Relaxed structures: R-3 NaBiO3(0001) on P63mc AlN(11-20)

2 cells of NaBiO3(0001) on 2 of AlN(11-20), with [1-210] along [1-100]; the film is strained by +2.9% and −3.7% in the plane and +0.5% along its normal. The learned potential PET-MAD placed the film on the substrate, for up to three pairs of terminations. DFT then relaxed up to 6 Å on each side of the interface, with the rest of the substrate held and the rest of the film rigid, and the same atoms of each slab alone.

The interface (48 Al, 16 Bi, 48 N, 16 Na and 48 O atoms), relaxed in r2SCAN+rVV10:
176
Lattice="0 5.3721 0 -9.9436 0 0 0 0 51.2" pbc="T T F"
N -6.837 0.896 6.71
N -1.865 0.896 6.71
N -9.321 4.478 6.711
N -4.349 4.478 6.711
Al -5.074 0.734 6.881
Al -0.103 0.734 6.881
Al -7.559 4.64 6.878
Al -2.587 4.64 6.878
N -9.352 1.79 8.23
Al -7.456 1.804 8.193
N -4.381 1.79 8.23
Al -2.484 1.804 8.193
N -6.867 3.582 8.229
Al -4.971 3.568 8.192
N -1.895 3.582 8.229
Al 0.001 3.568 8.192
N -6.881 0.905 9.786
Al -4.981 0.891 9.805
N -1.909 0.905 9.786
Al -0.009 0.891 9.805
N -9.366 4.468 9.785
Al -7.466 4.482 9.804
N -4.394 4.468 9.785
Al -2.494 4.482 9.804
N -9.361 1.79 11.338
Al -7.466 1.794 11.34
N -4.389 1.79 11.338
Al -2.494 1.794 11.34
N -6.876 3.582 11.338
Al -4.98 3.579 11.34
N -1.904 3.582 11.338
Al -0.009 3.579 11.34
N -6.878 0.895 12.887
Al -4.98 0.895 12.887
N -1.906 0.895 12.887
Al -0.008 0.895 12.887
N -9.364 4.477 12.887
Al -7.466 4.477 12.887
N -4.392 4.477 12.887
Al -2.494 4.477 12.887
N -9.364 1.791 14.438
Al -7.466 1.791 14.438
N -4.392 1.791 14.438
Al -2.494 1.791 14.438
N -6.878 3.581 14.438
Al -4.98 3.581 14.438
N -1.906 3.581 14.438
Al -0.008 3.581 14.438
N -6.878 0.895 15.988
Al -4.98 0.895 15.988
N -1.906 0.895 15.988
Al -0.008 0.895 15.988
N -9.364 4.477 15.988
Al -7.466 4.477 15.988
N -4.392 4.477 15.988
Al -2.494 4.477 15.988
N -9.364 1.791 17.539
Al -7.466 1.791 17.539
N -4.392 1.791 17.539
Al -2.494 1.791 17.539
N -6.878 3.581 17.539
Al -4.98 3.581 17.539
N -1.906 3.581 17.539
Al -0.008 3.581 17.539
N -6.874 0.895 19.08
Al -4.976 0.891 19.084
N -1.91 0.895 19.098
Al -0.014 0.893 19.094
N -9.362 4.474 19.101
Al -7.469 4.478 19.095
N -4.392 4.473 19.086
Al -2.49 4.476 19.093
N -9.378 1.788 20.635
Al -7.487 1.792 20.617
N -4.377 1.782 20.629
Al -4.97 3.565 20.625
N -1.899 3.589 20.63
Al -2.477 1.795 20.664
N -6.875 3.581 20.662
Al -0.007 3.585 20.677
N -6.852 0.887 22.128
Al -4.978 0.852 22.157
Al -0.021 0.915 22.244
N -9.363 4.501 22.236
Al -7.504 4.512 22.197
N -4.351 4.463 22.169
Al -2.43 4.472 22.215
N -1.922 0.908 22.255
Al -7.475 1.812 23.611
N -4.425 1.779 23.65
N -9.268 1.853 23.63
Al -4.993 3.515 23.603
Al -2.54 1.919 23.744
N -6.848 3.608 23.741
N -1.799 3.568 23.676
Al -9.91 3.551 23.825
O -6.839 1.054 25.096
O -4.73 3.886 25.333
Na -2.712 4.73 25.302
O -2.802 1.504 25.529
O -9.101 3.991 25.497
Bi -6.871 4.496 25.893
O -0.459 0.851 26.111
Bi -4.886 1.826 26.151
Na -8.537 1.901 26.287
O -6.548 2.851 27.143
O -1.932 3.935 27.065
O -5.455 0.127 27.213
Bi -1.742 1.931 27.318
Bi -9.928 4.668 27.417
O -7.999 5.313 27.697
O -3.714 2.051 27.974
O -9.784 2.775 28.208
O -1.223 0.464 28.712
Na -3.311 4.744 28.862
Na -7.776 1.941 29.04
Na -6.286 4.7 29.541
Na -1.045 1.942 30.33
O -2.935 0.928 30.893
O -9.098 1.059 30.869
O -6.18 1.335 30.874
O -7.907 3.614 30.893
O -4.126 3.745 30.869
O -1.208 4.021 30.874
Bi -4.459 1.978 31.895
Bi -9.431 4.665 31.895
Bi -7.7 1.986 32.249
Bi -2.728 4.672 32.249
O -4.254 0.351 33.25
O -9.225 3.037 33.25
O -8.033 0.219 33.275
O -5.979 2.632 33.269
O -3.062 2.905 33.275
O -1.007 5.318 33.269
Na -1.124 2.011 34.267
Na -6.096 4.697 34.267
Na -4.406 1.953 35.112
Na -9.378 4.639 35.112
O -6.25 0.928 36.128
O -2.469 1.059 36.104
O -9.495 1.335 36.109
O -1.278 3.614 36.128
O -7.44 3.745 36.104
O -4.523 4.021 36.109
Bi -7.774 1.978 37.13
Bi -2.802 4.665 37.13
Bi -1.071 1.986 37.484
Bi -6.043 4.672 37.484
O -1.404 0.219 38.51
O -7.568 0.351 38.485
O -9.294 2.632 38.504
O -6.376 2.905 38.51
O -2.596 3.037 38.485
O -4.322 5.318 38.504
Na -4.438 2.011 39.502
Na -9.41 4.697 39.502
Na -7.689 1.951 40.362
Na -2.717 4.637 40.362
O -9.553 0.961 41.391
O -5.774 1.051 41.391
O -2.777 1.323 41.399
O -4.581 3.647 41.391
O -0.802 3.737 41.391
O -7.749 4.009 41.399
Bi -1.098 1.993 42.501
Bi -6.069 4.679 42.501
Bi -4.34 1.997 42.672
Bi -9.312 4.683 42.672
O -4.633 0.263 43.767
O -0.848 0.325 43.761
O -2.682 2.65 43.775
O -9.605 2.949 43.767
O -5.82 3.011 43.761
O -7.654 5.336 43.775
Na -7.691 2.062 44.522
Na -2.72 4.748 44.522

The strained slab of R-3 NaBiO3(0001) alone (16 Bi, 16 Na and 48 O atoms), relaxed in r2SCAN+rVV10:
80
Lattice="0 5.3721 0 -9.9436 0 0 0 0 33.6" pbc="T T F"
Na -7.853 1.851 6.97
Na -2.881 4.537 6.971
O -9.725 0.901 7.725
O -5.935 0.965 7.72
O -2.917 1.264 7.712
O -4.754 3.586 7.724
O -0.963 3.651 7.72
O -7.889 3.951 7.713
Bi -1.258 1.919 8.813
Bi -6.23 4.605 8.813
Bi -4.5 1.923 8.985
Bi -9.472 4.609 8.985
O -4.793 0.183 10.095
O -1.016 0.266 10.097
O -2.827 2.593 10.086
O -9.765 2.869 10.095
O -5.988 2.952 10.096
O -7.798 5.279 10.086
Na -7.855 1.965 11.121
Na -2.883 4.651 11.121
Na -1.147 1.899 11.995
Na -6.12 4.585 11.995
O -2.993 0.886 13
O -9.155 1.018 12.976
O -6.238 1.293 12.981
O -7.965 3.572 13
O -4.184 3.704 12.976
O -1.266 3.979 12.981
Bi -4.517 1.937 14.002
Bi -9.488 4.623 14.002
Bi -7.757 1.945 14.356
Bi -2.786 4.631 14.356
O -8.091 0.177 15.382
O -4.311 0.309 15.357
O -6.037 2.59 15.376
O -3.119 2.863 15.382
O -9.283 2.995 15.357
O -1.065 5.276 15.376
Na -1.181 1.969 16.374
Na -6.153 4.655 16.374
Na -4.464 1.911 17.219
Na -9.436 4.597 17.219
O -6.308 0.886 18.235
O -2.526 1.018 18.211
O -9.552 1.293 18.216
O -1.336 3.572 18.235
O -7.498 3.704 18.211
O -4.581 3.979 18.216
Bi -7.831 1.937 19.237
Bi -2.859 4.623 19.237
Bi -1.128 1.945 19.591
Bi -6.1 4.631 19.591
O -1.462 0.177 20.617
O -7.626 0.309 20.592
O -9.351 2.59 20.611
O -6.434 2.863 20.617
O -2.654 2.995 20.592
O -4.38 5.276 20.611
Na -4.496 1.969 21.609
Na -9.468 4.655 21.609
Na -7.747 1.909 22.47
Na -2.775 4.595 22.47
O -9.61 0.919 23.498
O -5.831 1.009 23.498
O -2.834 1.281 23.506
O -4.638 3.605 23.498
O -0.86 3.695 23.498
O -7.806 3.967 23.506
Bi -1.155 1.951 24.608
Bi -6.127 4.637 24.608
Bi -4.397 1.955 24.779
Bi -9.369 4.641 24.779
O -4.691 0.221 25.874
O -0.905 0.283 25.868
O -2.739 2.608 25.882
O -9.663 2.907 25.874
O -5.877 2.969 25.868
O -7.711 5.294 25.882
Na -7.749 2.02 26.629
Na -2.777 4.706 26.629
